Relaxed structures: Fm-3m TiC(100) on Fm-3m Al(100)

4 cells of TiC(100) on 5 of Al(100), with [01-1] along [01-3]; the film is strained by +2.8% and +2.8% in the plane and −1.1% along its normal. The learned potential PET-MAD placed the film on the substrate, for up to three pairs of terminations. DFT then relaxed up to 6 Å on each side of the interface, with the rest of the substrate held and the rest of the film rigid, and the same atoms of each slab alone.

The interface (30 Al, 24 C and 24 Ti atoms), relaxed in r2SCAN+rVV10:
78
Lattice="2.8127 5.6254 0 -5.6254 2.8127 0 0 0 38.4" pbc="T T F"
Al -1.409 1.403 7.644
Al -4.221 4.216 7.644
Al -1.409 4.216 7.644
Al 1.404 4.216 7.644
Al -1.409 7.028 7.644
Al -2.815 2.811 9.673
Al -0.002 2.811 9.673
Al -2.815 5.624 9.673
Al -0.003 5.624 9.673
Al 2.81 5.624 9.673
Al -1.407 1.406 11.687
Al -4.219 4.219 11.687
Al -1.407 4.219 11.687
Al 1.406 4.219 11.687
Al -1.407 7.031 11.687
Al -0.012 0.044 13.68
Al -2.857 2.8 13.679
Al 0.045 2.823 13.679
Al -2.801 5.58 13.679
Al 0.001 5.625 13.684
Al -1.32 1.449 15.61
Al 1.452 4.131 15.609
Al -1.492 4.173 15.608
Al -1.449 7.115 15.61
Al -4.218 4.217 16.011
Al 0.001 5.621 17.201
Al -0.468 0.743 18.145
Al -3.561 2.336 18.146
Al 0.754 3.279 18.145
Al -2.338 4.866 18.146
C -0.702 0.697 20.133
C -3.514 2.1 20.133
C 0.707 3.511 20.133
C -2.104 4.914 20.133
Ti -1.403 2.805 20.225
Ti 0.003 5.618 20.189
Ti -2.81 7.025 20.225
Ti -4.216 4.212 20.279
C -1.403 2.805 22.25
C 0.003 5.618 22.242
C -2.81 7.025 22.25
Ti -0.709 0.694 22.299
Ti -3.511 2.094 22.299
Ti 0.705 3.517 22.299
C -4.216 4.212 22.27
Ti -2.098 4.916 22.299
C -0.701 0.695 24.399
C -3.512 2.102 24.399
Ti -1.403 2.805 24.411
C 0.705 3.51 24.399
Ti -4.216 4.212 24.418
C -2.106 4.916 24.399
Ti 0.003 5.618 24.411
Ti -2.809 7.024 24.411
Ti -0.701 0.697 26.535
Ti -3.513 2.103 26.535
C -1.402 2.804 26.541
Ti 0.706 3.51 26.535
C -4.215 4.211 26.541
Ti -2.107 4.916 26.535
C 0.004 5.617 26.541
C -2.809 7.023 26.541
C -0.702 0.695 28.671
C -3.515 2.102 28.671
Ti -1.403 2.807 28.66
C 0.705 3.508 28.671
Ti -4.215 4.213 28.66
C -2.108 4.915 28.671
Ti 0.004 5.62 28.66
Ti -2.809 7.026 28.66
Ti -0.7 0.697 30.721
Ti -3.513 2.103 30.721
Ti 0.706 3.509 30.721
Ti -2.107 4.916 30.721
C -1.403 2.806 30.811
C -4.216 4.212 30.811
C 0.003 5.619 30.811
C -2.809 7.025 30.811

The strained slab of Fm-3m TiC(100) alone (24 C and 24 Ti atoms), relaxed in r2SCAN+rVV10:
48
Lattice="2.8127 5.6254 0 -5.6254 2.8127 0 0 0 24" pbc="T T F"
C -0.699 0.693 6.65
C -3.512 2.099 6.65
Ti -1.402 2.802 6.746
C 0.707 3.505 6.65
Ti -4.215 4.209 6.746
C -2.106 4.912 6.65
Ti 0.005 5.615 6.746
Ti -2.808 7.021 6.746
Ti -0.699 0.693 8.812
Ti -3.511 2.099 8.812
C -1.402 2.802 8.788
Ti 0.708 3.506 8.812
C -4.215 4.209 8.788
Ti -2.105 4.912 8.812
C 0.004 5.615 8.788
C -2.808 7.021 8.788
C -0.699 0.692 10.921
C -3.511 2.099 10.921
Ti -1.402 2.802 10.936
C 0.708 3.505 10.921
Ti -4.214 4.208 10.936
C -2.105 4.911 10.921
Ti 0.005 5.615 10.936
Ti -2.808 7.021 10.936
Ti -0.699 0.693 13.067
Ti -3.512 2.1 13.067
C -1.401 2.8 13.073
Ti 0.707 3.506 13.067
C -4.213 4.207 13.073
Ti -2.105 4.912 13.067
C 0.006 5.613 13.073
C -2.807 7.019 13.073
C -0.7 0.692 15.203
C -3.513 2.098 15.203
Ti -1.401 2.803 15.192
C 0.706 3.504 15.203
Ti -4.214 4.21 15.192
C -2.107 4.911 15.203
Ti 0.005 5.616 15.192
Ti -2.807 7.022 15.192
Ti -0.698 0.693 17.252
Ti -3.511 2.099 17.252
C -1.402 2.802 17.343
Ti 0.708 3.506 17.252
C -4.214 4.208 17.343
Ti -2.105 4.912 17.252
C 0.005 5.615 17.343
C -2.808 7.021 17.343
